Relaxed structures from a DFT study of an O vacancy holding one H in amorphous In-Sn-Zn oxide (In:Sn:Zn = 3:1:2)

They can include metastable forms and reference structures, such as a clean host or a free molecule. Learned potentials proposed many of the starting structures, and made any amorphous part.

A periodic cell (HIn30O84Sn10Zn20, charge +1), relaxed in r2SCAN:
145
Lattice="12.3148 0 0 0 12.3148 0 0 0 12.3148" pbc="T T T"
O 9.768 3.297 0.033
In 3.087 10.143 0.064
O 10.953 11.479 0.054
In 3.498 3.828 0.175
O 3.683 8.104 0.208
In 7.724 2.552 0.326
O 1.158 10.688 0.386
O 2.015 5.248 0.484
Zn 11.505 2.558 0.604
Zn 1.986 1.381 0.844
Zn 2.193 7.105 0.788
Zn 6.555 11.024 0.847
O 10.192 8.816 0.867
O 6.068 1.421 0.954
O 11.877 4.457 1.009
In 9.9 5.273 0.987
Sn 6.685 5.452 1.064
O 8.337 6.634 1.11
O 6.67 9.073 1.143
O 8.803 0.867 1.252
O 5.031 4.306 1.415
Sn 11.821 8.113 1.611
Zn 8.504 8.436 1.812
In 0.05 11.665 1.848
O 7.934 4.089 2.037
In 4.995 8.196 1.999
O 11.582 1.256 2.087
O 2.249 2.988 2.114
O 3.268 9.63 2.219
O 2.051 0.148 2.408
In 1.076 4.759 2.418
O 10.833 6.62 2.54
O 1.219 7.551 2.477
O 5.855 6.419 2.811
O 5.997 11.431 2.768
Sn 9.743 1.383 2.919
O 12.059 9.824 2.93
In 6.061 1.293 3.023
O 8.649 9.886 3.032
In 3.882 11.362 3.106
In 4.532 4.806 3.375
O 2.688 5.598 3.537
O 10.143 3.168 3.639
In 2.327 1.834 3.819
In 1.764 9.117 3.786
O 7.956 1.508 3.995
O 5.727 3.177 3.982
O 4.208 0.832 4.097
In 8.157 3.921 4.101
O 5.134 8.736 4.146
O 10.464 12.29 4.192
O 0.185 4.776 4.343
In 6.984 9.987 4.309
In 10.266 10.149 4.272
H 11.267 0.396 4.556
In 10.955 6.284 4.614
O 2.98 10.623 4.913
Zn 5.995 6.991 4.994
O 0.63 1.532 5.073
Zn 11.45 3.177 5.234
O 9.207 5.38 5.22
O 7.56 8.044 5.212
O 10.599 8.315 5.323
O 3.141 3.119 5.42
In 1.913 5.888 5.438
O 2.459 8.018 5.438
O 4.946 5.344 5.497
O 8.694 10.486 5.731
In 0.705 11.575 5.773
O 5.683 10.816 5.88
Zn 8.109 1.74 5.966
Sn 5.199 3.307 6.008
Sn 4.132 9.231 5.984
Zn 4.253 12.262 5.987
O 7.264 3.571 6.062
O 0.008 6.494 6.347
O 9.837 2.712 6.432
Sn 8.92 8.594 6.58
O 5.167 1.42 6.83
In 1.739 2.356 6.78
O 2.306 0.188 6.939
O 5.072 7.677 6.854
O 0.098 3.564 7.026
Zn 12.158 8.268 7.104
In 8.833 4.659 7.183
Zn 7.186 11.275 7.175
O 11.29 12.062 7.153
O 2.289 5.411 7.49
Zn 4.33 5.837 7.466
O 8.146 0.719 7.568
O 0.761 9.987 7.696
O 8.51 6.888 7.811
O 3.795 10.118 7.796
In 10.168 1.307 7.939
O 4.832 3.833 7.949
O 10.446 9.007 7.949
O 7.652 9.466 7.946
Sn 0.154 5.271 8.085
In 6.559 7.789 8.383
O 10.472 5.114 8.483
Sn 2.254 11.189 8.595
In 4.263 1.814 8.728
Sn 11.336 10.729 8.655
O 2.323 2.59 8.784
O 8.06 3.869 8.993
O 12.175 7.144 8.959
O 5.597 6.132 9.064
O 6.627 11.537 9.159
Zn 7.252 1.067 9.324
O 0.614 12.169 9.447
Zn 2.647 4.836 9.496
In 10.026 7.078 9.458
O 3.681 12.284 9.509
O 10.954 2.251 9.589
Zn 8.101 10.309 9.75
O 9.775 11.545 9.703
In 6.124 4.193 9.829
In 4.924 10.587 9.803
In 0.69 2.158 9.983
O 0.714 4.443 9.962
O 2.572 6.833 9.987
O 5.745 2.031 10.158
In 1.127 8.27 10.241
O 5.739 8.705 10.17
In 9.721 3.849 10.279
O 11.849 9.702 10.337
O 2.554 9.902 10.269
O 8.802 8.498 10.53
O 4.159 4.652 10.692
O 8.414 1.528 10.833
In 4.451 6.965 10.76
O 10.414 5.737 11.158
Zn 0.284 11.581 11.255
Zn 10.268 9.527 11.472
Zn 0.182 5.441 11.628
Sn 9.322 0.02 11.703
Zn 4.918 0.953 11.732
O 7.152 4.32 11.706
Zn 7.183 8.256 11.682
O 3.255 1.899 11.847
O 7.963 10.909 11.782
O 0.458 1.469 11.911
O 4.832 11.25 11.982
O 5.946 6.805 12.15
O 0.412 7.476 12.161

A periodic cell (HIn30O84Sn10Zn20, charge +1), relaxed in HSE06:
145
Lattice="12.3148 0 0 0 12.3148 0 0 0 12.3148" pbc="T T T"
O 9.762 3.33 0.016
In 3.1 10.127 0.053
O 10.961 11.488 0.06
In 3.502 3.845 0.165
O 3.708 8.095 0.231
In 7.741 2.552 0.329
O 1.207 10.756 0.384
O 2.015 5.242 0.505
Zn 11.493 2.571 0.617
Zn 2.199 7.105 0.796
Zn 6.544 11.003 0.849
Zn 1.973 1.403 0.857
O 10.207 8.796 0.864
O 6.095 1.421 0.963
O 11.872 4.479 1.014
In 9.915 5.302 0.951
Sn 6.673 5.44 1.062
O 8.333 6.599 1.133
O 6.669 9.049 1.134
O 8.826 0.88 1.248
O 5.002 4.334 1.421
Sn 11.831 8.116 1.622
Zn 8.51 8.426 1.803
In 0.064 11.671 1.846
In 5 8.214 2.019
O 11.565 1.24 2.081
O 2.215 2.983 2.145
O 7.888 4.067 2.052
O 3.281 9.645 2.214
O 2.047 0.156 2.425
In 1.072 4.745 2.43
O 10.838 6.638 2.542
O 1.231 7.592 2.483
O 5.834 6.426 2.792
O 5.992 11.431 2.769
Sn 9.737 1.368 2.924
O 12.053 9.834 2.91
In 6.061 1.296 3.021
O 8.639 9.857 3.053
In 3.886 11.372 3.095
In 4.532 4.815 3.384
O 10.135 3.141 3.642
O 2.675 5.564 3.569
In 2.332 1.826 3.833
In 1.767 9.154 3.788
O 7.952 1.502 3.99
O 5.691 3.164 3.984
O 4.212 0.828 4.084
In 8.171 3.91 4.095
O 5.149 8.736 4.149
O 10.449 12.273 4.18
O 0.16 4.809 4.333
In 6.989 9.976 4.328
In 10.259 10.135 4.269
H 11.264 0.36 4.525
In 10.938 6.294 4.611
O 3.026 10.618 4.898
Zn 5.995 6.996 4.993
O 0.631 1.545 5.075
Zn 11.459 3.18 5.229
O 9.214 5.361 5.218
O 7.562 8.044 5.236
O 10.578 8.311 5.321
O 3.146 3.082 5.442
In 1.889 5.926 5.438
O 2.466 8.036 5.416
O 4.962 5.331 5.493
O 8.699 10.475 5.734
In 0.674 11.569 5.776
O 5.693 10.804 5.885
Zn 8.108 1.746 5.973
Sn 5.193 3.294 6
O 7.262 3.569 6.042
Sn 4.138 9.236 5.978
Zn 4.251 12.257 5.977
O 0.001 6.506 6.347
O 9.837 2.718 6.441
Sn 8.921 8.598 6.587
O 5.155 1.418 6.83
In 1.73 2.342 6.779
O 5.071 7.684 6.843
O 2.276 0.168 6.933
O 0.12 3.586 7.015
Zn 12.152 8.275 7.117
In 8.834 4.654 7.177
Zn 7.192 11.266 7.186
O 11.283 12.061 7.187
Zn 4.341 5.823 7.444
O 2.282 5.445 7.485
O 8.157 0.721 7.579
O 0.756 9.984 7.73
O 8.514 6.896 7.808
O 3.782 10.113 7.785
In 10.169 1.311 7.928
O 4.839 3.825 7.936
O 10.445 9.018 7.949
O 7.653 9.452 7.948
Sn 0.152 5.279 8.074
In 6.552 7.783 8.366
O 10.476 5.125 8.464
Sn 2.249 11.187 8.588
In 4.258 1.817 8.719
Sn 11.341 10.726 8.672
O 2.308 2.551 8.774
O 8.066 3.913 9.005
O 12.176 7.143 8.962
O 5.591 6.133 9.055
O 6.632 11.518 9.168
Zn 7.255 1.046 9.344
In 10.025 7.076 9.441
O 0.618 12.165 9.448
Zn 2.636 4.88 9.498
O 3.686 12.275 9.476
O 10.954 2.272 9.558
O 9.787 11.507 9.739
In 6.119 4.195 9.829
Zn 8.108 10.292 9.753
In 4.919 10.589 9.788
O 0.715 4.453 9.942
In 0.678 2.164 9.972
O 2.573 6.853 10.031
O 5.739 2.032 10.136
O 5.728 8.706 10.147
In 1.123 8.278 10.239
In 9.735 3.864 10.263
O 11.856 9.698 10.344
O 2.553 9.902 10.265
O 8.813 8.48 10.526
O 4.151 4.654 10.681
In 4.463 6.971 10.756
O 8.424 1.501 10.854
O 10.421 5.743 11.136
Zn 0.285 11.583 11.253
Zn 10.268 9.522 11.474
Zn 0.2 5.447 11.63
Zn 4.932 0.963 11.747
O 7.112 4.289 11.719
Zn 7.174 8.247 11.662
Sn 9.319 12.312 11.721
O 7.976 10.891 11.801
O 0.459 1.517 11.901
O 3.28 1.912 11.894
O 4.828 11.243 11.966
O 5.977 6.769 12.103
O 0.423 7.493 12.175

A periodic cell (HIn30O84Sn10Zn20, charge +1), relaxed in r2SCAN:
145
Lattice="12.3148 0 0 0 12.3148 0 0 0 12.3148" pbc="T T T"
O 9.779 3.354 0.016
O 3.663 8.165 0.111
In 3.05 10.205 0.058
O 10.968 11.584 0.077
In 3.538 3.815 0.182
In 7.753 2.586 0.39
O 2.011 5.19 0.39
Zn 2.183 7.053 0.39
O 1.135 10.77 0.462
Zn 11.53 2.671 0.585
Zn 6.551 11.068 0.849
Zn 1.942 1.443 0.872
O 6.156 1.351 1.005
O 11.872 4.582 1.016
In 9.882 5.301 0.993
O 8.346 6.707 1.013
Sn 6.706 5.472 1.07
O 6.698 9.121 1.057
O 10.323 9.079 1.151
O 8.905 0.964 1.264
O 5.084 4.277 1.427
Sn 11.889 8.039 1.6
In 5.056 8.156 1.828
Zn 8.518 8.45 1.808
In 0.008 11.747 1.944
O 11.724 1.462 2.063
O 2.303 3.076 2.125
O 8.011 4.17 2.054
O 3.418 9.623 2.133
O 1.311 7.329 2.273
O 2.037 0.215 2.45
In 1.143 4.889 2.38
O 10.78 6.676 2.565
O 5.886 6.431 2.787
O 5.896 11.4 2.8
Sn 9.909 1.293 2.958
O 0.284 9.686 2.995
In 6.1 1.213 3.088
O 8.399 9.828 3.074
In 3.761 11.382 3.15
In 4.575 4.79 3.383
O 2.761 5.647 3.589
In 2.232 8.666 3.624
O 10.823 11.907 3.57
O 10.151 3.092 3.74
In 2.342 1.917 3.818
H 0.006 9.883 3.921
O 8.049 1.382 4.017
O 5.778 3.132 3.984
In 8.183 3.864 4.112
O 4.178 0.836 4.158
O 4.978 8.629 4.166
O 0.203 4.843 4.302
In 9.951 10.228 4.312
In 6.771 9.955 4.35
In 10.932 6.313 4.635
O 2.868 10.452 4.841
Zn 5.931 6.987 5.011
O 0.647 1.648 5.078
O 9.201 5.366 5.225
Zn 11.449 3.162 5.271
O 7.444 8.088 5.323
O 10.491 8.396 5.279
O 3.144 3.205 5.434
O 5.005 5.313 5.503
In 1.878 5.745 5.484
O 2.439 7.871 5.513
In 0.416 11.82 5.605
O 8.512 10.56 5.784
O 5.545 10.792 5.935
Zn 8.163 1.701 5.969
Sn 5.229 3.289 6.022
Sn 4.025 9.201 6.047
Zn 4.158 12.271 6.021
O 7.29 3.523 6.066
O 12.266 6.526 6.351
O 9.851 2.669 6.527
Sn 8.864 8.634 6.624
In 1.759 2.38 6.793
O 2.22 0.176 6.867
O 5.102 1.421 6.857
O 5.003 7.663 6.906
O 0.147 3.656 6.965
Zn 12.131 8.299 7.088
In 8.834 4.636 7.186
Zn 7.083 11.289 7.225
O 11.206 12.046 7.168
Zn 4.319 5.814 7.473
O 8.046 0.729 7.597
O 2.272 5.456 7.565
O 8.488 6.921 7.837
O 3.702 10.082 7.838
O 10.411 9.03 7.949
O 0.728 9.87 7.916
O 4.844 3.845 7.953
O 7.633 9.503 8.021
In 10.062 1.239 8.062
Sn 0.109 5.311 8.094
In 6.528 7.809 8.366
O 10.44 5.135 8.49
Sn 2.181 11.233 8.546
Sn 11.302 10.735 8.701
In 4.242 1.846 8.768
O 2.299 2.604 8.792
O 8.025 3.896 8.995
O 12.129 7.167 8.964
O 5.598 6.145 9.086
O 6.569 11.551 9.218
Zn 7.196 1.081 9.364
O 0.558 12.197 9.448
In 9.998 7.133 9.474
O 3.631 12.301 9.45
O 10.915 2.289 9.609
Zn 2.592 4.9 9.559
O 9.749 11.681 9.662
In 6.111 4.205 9.844
Zn 8.079 10.367 9.815
In 4.848 10.596 9.813
O 0.666 4.465 9.943
In 0.645 2.188 9.958
O 2.486 6.873 10.14
In 1.067 8.39 10.137
O 5.712 2.061 10.201
O 5.723 8.719 10.162
In 9.679 3.89 10.277
O 2.503 9.987 10.29
O 11.742 9.747 10.421
O 8.837 8.561 10.612
O 4.147 4.679 10.69
In 4.453 6.999 10.721
O 8.378 1.594 10.845
O 10.36 5.783 11.148
Zn 0.294 11.639 11.291
Zn 0.096 5.464 11.574
Sn 9.353 0.126 11.71
O 7.153 4.339 11.726
Zn 7.185 8.244 11.66
Zn 10.22 9.605 11.655
Zn 4.958 0.961 11.794
O 8.041 10.97 11.82
O 0.474 1.551 11.888
O 3.294 1.875 11.914
O 4.829 11.27 11.967
O 0.313 7.5 12.073
O 5.878 6.84 12.22

A periodic cell (HIn30O84Sn10Zn20, charge +1), relaxed in HSE06:
145
Lattice="12.3148 0 0 0 12.3148 0 0 0 12.3148" pbc="T T T"
In 3.058 10.189 0.048
O 3.677 8.154 0.138
O 10.969 11.589 0.074
In 3.535 3.83 0.179
In 7.76 2.587 0.374
O 2.006 5.185 0.413
Zn 2.183 7.05 0.414
O 1.19 10.866 0.456
Zn 11.52 2.686 0.586
Zn 6.538 11.04 0.848
Zn 1.932 1.453 0.881
O 6.162 1.378 1.01
O 11.858 4.605 1.022
In 9.873 5.308 0.969
O 8.334 6.679 1.02
Sn 6.689 5.46 1.072
O 10.337 9.047 1.14
O 6.705 9.097 1.063
O 8.91 0.98 1.244
O 5.051 4.305 1.439
Sn 11.888 8.013 1.615
In 5.062 8.165 1.846
Zn 8.533 8.435 1.815
In 0.011 11.761 1.942
O 11.701 1.458 2.05
O 2.264 3.063 2.147
O 7.989 4.162 2.06
O 3.424 9.633 2.132
O 1.31 7.344 2.301
In 1.133 4.868 2.394
O 2.037 0.221 2.473
O 10.763 6.684 2.576
O 5.868 6.432 2.776
O 5.901 11.404 2.795
Sn 9.893 1.28 2.941
O 0.278 9.697 2.971
In 6.103 1.216 3.08
O 8.405 9.781 3.115
In 3.773 11.391 3.134
In 4.576 4.793 3.398
O 10.761 11.877 3.489
O 2.742 5.582 3.62
In 2.206 8.726 3.618
In 2.355 1.907 3.829
O 10.139 3.054 3.753
H 0.005 9.937 3.884
O 8.044 1.371 4.008
O 5.762 3.124 3.986
O 4.191 0.829 4.143
In 8.193 3.851 4.106
O 5.01 8.636 4.16
O 0.174 4.881 4.298
In 9.951 10.23 4.336
In 6.78 9.943 4.366
In 10.91 6.324 4.642
O 2.915 10.456 4.825
Zn 5.937 6.991 5.012
O 0.657 1.65 5.083
O 9.208 5.341 5.229
Zn 11.453 3.157 5.271
O 10.472 8.394 5.295
O 7.447 8.087 5.359
O 3.168 3.15 5.451
O 5.025 5.298 5.501
In 1.842 5.793 5.478
O 2.456 7.888 5.47
In 0.406 11.808 5.61
O 8.521 10.553 5.799
O 5.556 10.783 5.933
Zn 8.171 1.697 5.97
Sn 5.232 3.273 6.017
O 7.294 3.512 6.05
Sn 4.039 9.205 6.031
Zn 4.16 12.271 6.012
O 12.258 6.543 6.354
O 9.853 2.665 6.544
Sn 8.863 8.641 6.643
In 1.755 2.374 6.785
O 2.21 0.163 6.866
O 5.108 1.416 6.858
O 5.001 7.668 6.893
O 0.169 3.679 6.953
Zn 12.11 8.315 7.096
In 8.841 4.612 7.183
Zn 7.086 11.281 7.237
O 11.211 12.052 7.205
Zn 4.326 5.8 7.449
O 2.265 5.483 7.55
O 8.058 0.727 7.606
O 8.494 6.934 7.849
O 3.694 10.079 7.817
O 4.852 3.835 7.941
O 0.732 9.867 7.945
O 10.409 9.05 7.958
O 7.627 9.489 8.028
In 10.061 1.233 8.066
Sn 0.108 5.319 8.083
In 6.518 7.801 8.354
O 10.445 5.142 8.47
Sn 2.186 11.231 8.538
Sn 11.316 10.74 8.719
In 4.237 1.843 8.753
O 2.287 2.567 8.776
O 8.029 3.939 9.009
O 12.127 7.165 8.97
O 5.585 6.147 9.081
O 6.571 11.534 9.226
Zn 7.193 1.061 9.379
O 0.574 12.194 9.446
O 3.642 12.29 9.424
In 9.995 7.129 9.464
O 10.921 2.308 9.582
Zn 2.583 4.946 9.562
O 9.762 11.659 9.688
In 6.1 4.208 9.841
Zn 8.088 10.351 9.819
In 4.846 10.593 9.805
In 0.641 2.199 9.945
O 0.669 4.477 9.925
In 1.07 8.397 10.128
O 5.714 8.715 10.147
O 5.703 2.063 10.178
O 2.492 6.897 10.168
In 9.696 3.902 10.258
O 2.517 9.978 10.285
O 11.765 9.75 10.425
O 8.851 8.547 10.616
O 4.136 4.684 10.687
In 4.461 7.007 10.725
O 8.387 1.569 10.853
O 10.364 5.785 11.129
Zn 0.295 11.667 11.291
Zn 0.102 5.475 11.575
Sn 9.343 0.102 11.72
O 7.108 4.319 11.739
Zn 7.189 8.225 11.658
Zn 10.243 9.592 11.65
Zn 4.96 0.969 11.805
O 8.039 10.958 11.83
O 0.476 1.593 11.873
O 3.307 1.891 11.951
O 4.822 11.264 11.958
O 0.324 7.514 12.095
O 5.89 6.821 12.201
O 9.768 3.379 12.309
